Relaxed surfaces of MnTi3V2P6O24 (R3)

Miller indices refer to the conventional cell with roughly a = 8.7 Å, c = 20.9 Å. A slab's termination, or an adsorbate's site, needn't be the most stable one. Unless it was free, the lattice is the bulk crystal's, which may come from another functional.

A (10-14) slab (3 Mn, 72 O, 18 P, 9 Ti and 6 V atoms, net moment 3 μB), relaxed in r2SCAN+U with the first 41 atoms held:
108
Lattice="8.6147 0 0 0 12.0987 0 0 0 27.5976" pbc="T T F"
O 0.609 9.653 11.597
O 7.877 3.901 11.677
O 4.929 10.187 11.742
O 7.711 1.468 11.804
O 3.701 4.159 11.754
Ti 0 5.732 12.042
Mn 0 11.749 11.996
O 1.025 7.284 12.126
P 7.324 2.711 12.512
O 5.786 2.917 12.614
P 1.298 8.725 12.571
O 2.83 8.968 12.585
O 1.84 0.134 12.727
O 7.039 6.499 12.669
O 3.435 2.054 13.212
O 5.163 8.083 13.198
O 7.678 10.946 13.618
O 0.551 5.039 13.68
P 2.57 0.889 13.774
V 4.307 3.938 13.819
P 6.095 6.985 13.775
V 4.307 9.997 13.834
O 7.824 2.743 13.981
O 0.83 8.843 14.036
O 5.299 5.798 14.265
O 3.553 11.991 14.452
O 1.618 1.565 14.797
O 6.967 7.679 14.842
O 2.707 4.931 14.866
P 7.335 11.15 15.046
P 1.222 5.137 15.055
O 5.799 10.941 15.179
O 7.787 0.438 15.577
Ti 0 2.124 15.568
Ti 0 8.213 15.626
O 0.817 6.497 15.66
O 4.916 3.519 15.843
O 3.57 9.866 15.923
O 0.622 4.053 15.988
O 8.009 10.124 16.001
O 3.404 7.432 16.051
O 4.847 3.821 7.458
O 3.356 7.706 7.543
O 3.819 10.206 7.506
O 5.349 1.345 7.626
Mn 4.429 5.864 7.848
Ti 4.217 11.986 8.009
O 2.61 0.654 8.279
P 5.597 2.801 8.267
O 6.263 6.624 8.271
P 3.091 9.001 8.256
O 7.062 3.106 8.446
O 1.627 9.428 8.412
O 0.909 2.255 9.196
O 7.804 8.386 9.225
O 3.405 5.074 9.392
P 1.738 1.067 9.545
P 6.949 7.154 9.498
V 0.197 9.98 9.622
O 4.815 11.446 9.58
O 5.016 2.619 9.732
V 8.485 3.927 9.66
O 3.648 8.91 9.718
O 0.968 11.901 9.931
O 7.814 6.019 10.14
O 5.87 7.597 10.548
O 2.776 1.45 10.622
O 7.029 11.03 10.597
P 3.019 5.204 10.824
O 1.484 4.969 10.928
P 5.583 11.319 10.939
Ti 4.328 8.236 11.312
Ti 4.321 2.205 11.379
O 3.435 6.582 11.393
O 5.251 0.518 11.666
O 5.353 1.144 16.338
Mn 4.386 5.631 16.3
Ti 4.318 11.69 16.338
P 2.973 8.676 16.716
P 5.654 2.581 16.782
O 7.177 2.836 16.771
O 1.449 8.936 16.813
O 6.284 6.095 16.915
O 2.816 0.399 17.094
O 0.892 1.96 17.463
O 7.808 7.999 17.486
O 4.921 10.924 17.908
P 7.064 6.712 18.023
V 8.456 10.011 18.035
P 1.713 0.804 18.105
V 0.293 4.04 18.051
O 5.227 2.721 18.246
O 3.415 8.632 18.203
O 4.035 5.828 18.392
O 0.872 11.708 18.446
O 8.015 5.746 18.68
O 1.856 4.791 19.145
O 6.124 7.335 19.143
O 2.421 1.404 19.346
O 6.966 10.657 19.27
P 5.466 10.851 19.369
Ti 4.384 7.733 19.484
P 3.257 5.155 19.562
Ti 4.228 1.952 19.685
O 5.04 0.116 20
O 4.824 9.609 20.076
O 3.921 3.912 20.194
O 3.402 6.445 20.52

A (01-12) slab (2 Mn, 48 O, 12 P, 6 Ti and 4 V atoms, net moment 2 μB), relaxed in r2SCAN+U with the first 26 atoms held:
72
Lattice="8.495 0 0 0 8.6147 0 0 0 26.8068" pbc="T T F"
O 7.583 5.18 11.502
O 3.349 7.759 11.482
Ti 5.229 0 11.62
Ti 0.924 4.307 11.661
P 8.296 1.29 12.146
P 3.989 3.01 12.112
O 6.828 0.791 12.207
O 2.527 3.477 12.259
O 3.98 1.477 12.355
O 8.198 2.829 12.353
O 4.982 3.698 13.02
O 0.66 0.737 13.319
V 2.752 0 13.409
V 7.014 4.307 13.398
O 0.588 4.913 13.578
O 4.847 7.993 13.557
O 2.987 5.244 14.353
O 5.987 5.908 14.412
O 1.426 7.123 14.379
O 7.175 8.064 14.497
P 1.563 5.587 14.586
P 5.803 7.393 14.622
Mn 4.624 4.307 15.124
Ti 0.332 0 15.157
O 6.605 3.316 15.267
O 2.173 0.755 15.414
O 4.727 0.47 7.522
O 0.492 3.838 7.52
V 2.871 0.315 7.882
O 7.128 0.875 8.152
O 2.931 3.785 8.284
O 1.598 1.7 8.416
O 5.44 2.716 8.351
P 5.706 1.198 8.453
P 1.452 3.267 8.457
Mn 0.167 0.063 9.13
Ti 4.543 4.178 9.135
O 2.131 7.658 9.281
O 6.152 5.133 9.443
O 7.914 6.869 9.633
O 3.716 5.835 9.845
O 5.313 0.73 9.918
O 1.096 3.629 9.976
P 6.928 6.058 10.389
P 2.704 6.801 10.431
O 4.416 3.223 10.661
O 0.506 0.934 10.894
O 1.636 6.039 11.226
O 5.939 6.959 11.193
O 3.862 2.502 15.512
O 8.277 1.636 15.847
O 1.024 5.209 15.99
O 5.131 7.706 15.973
P 2.882 1.775 16.36
P 7.12 2.449 16.399
O 0.111 7.704 16.793
O 1.879 2.76 17.049
O 6.113 1.546 17.106
O 4.78 5.007 17.232
O 3.546 0.991 17.511
O 7.736 3.394 17.522
Ti 1.027 4.353 17.558
Ti 5.093 8.496 17.599
O 8.207 5.749 18.312
O 3.955 7.147 18.33
P 8.184 7.373 18.257
O 6.634 7.68 18.331
O 2.511 5.1 18.429
P 3.981 5.608 18.429
V 6.424 4.725 18.503
O 0.488 7.996 19.304
O 4.79 5.144 19.633
